Relaxed surfaces of MgVO2 (I41/amd)

Miller indices refer to the conventional cell with roughly a = 4.3 Å, c = 8.4 Å. A slab's termination, or an adsorbate's site, needn't be the most stable one. Unless it was free, the lattice is the bulk crystal's, which may come from another functional.

A (100) slab (10 Mg, 20 O and 10 V atoms), relaxed in r2SCAN:
40
Lattice="4.2735 0 0 0 8.4264 0 0 0 23.107" pbc="T T F"
O 1.068 1.012 7.251
Mg 3.205 1.043 7.336
O 3.205 3.084 7.328
V 1.068 3.178 7.315
V 3.205 5.249 7.315
O 1.068 5.343 7.329
Mg 1.068 7.384 7.337
O 3.205 7.415 7.252
V 1.068 1.056 9.404
O 3.205 1.097 9.44
O 1.068 3.216 9.412
Mg 3.205 3.152 9.421
O 3.205 5.21 9.412
Mg 1.068 5.274 9.421
O 1.068 7.329 9.44
V 3.205 7.37 9.405
O 1.068 1.005 11.554
Mg 3.205 1.047 11.554
O 3.205 3.106 11.554
V 1.068 3.161 11.554
O 1.068 5.32 11.554
V 3.205 5.265 11.554
Mg 1.068 7.38 11.554
O 3.205 7.421 11.554
V 1.068 1.056 13.703
O 3.205 1.097 13.667
O 1.068 3.216 13.695
Mg 3.205 3.152 13.686
O 3.205 5.21 13.695
Mg 1.068 5.274 13.686
O 1.068 7.329 13.667
V 3.205 7.37 13.703
Mg 3.205 1.043 15.771
O 3.205 3.084 15.779
V 1.068 3.178 15.792
V 3.205 5.249 15.792
O 1.068 5.343 15.778
Mg 1.068 7.384 15.77
O 1.068 1.012 15.856
O 3.205 7.415 15.855

A (001) slab (6 Mg, 12 O and 6 V atoms), relaxed in r2SCAN:
24
Lattice="4.2735 0 0 0 4.2735 0 0 0 25.2026" pbc="T T F"
O 0 1.068 7.25
Mg 0 3.205 7.339
V 2.137 1.068 7.431
O 2.137 3.205 7.363
V 0 1.068 9.422
O 0 3.205 9.391
Mg 2.137 3.205 9.435
O 2.137 1.068 9.512
V 0 3.205 11.549
O 2.137 3.205 11.491
O 0 1.068 11.597
Mg 2.137 1.068 11.554
Mg 0 1.068 13.648
O 2.137 1.068 13.605
O 0 3.205 13.712
V 2.137 3.205 13.654
O 0 1.068 15.691
V 2.137 1.068 15.781
Mg 0 3.205 15.768
O 2.137 3.205 15.812
V 0 1.068 17.772
O 0 3.205 17.84
Mg 2.137 3.205 17.864
O 2.137 1.068 17.953
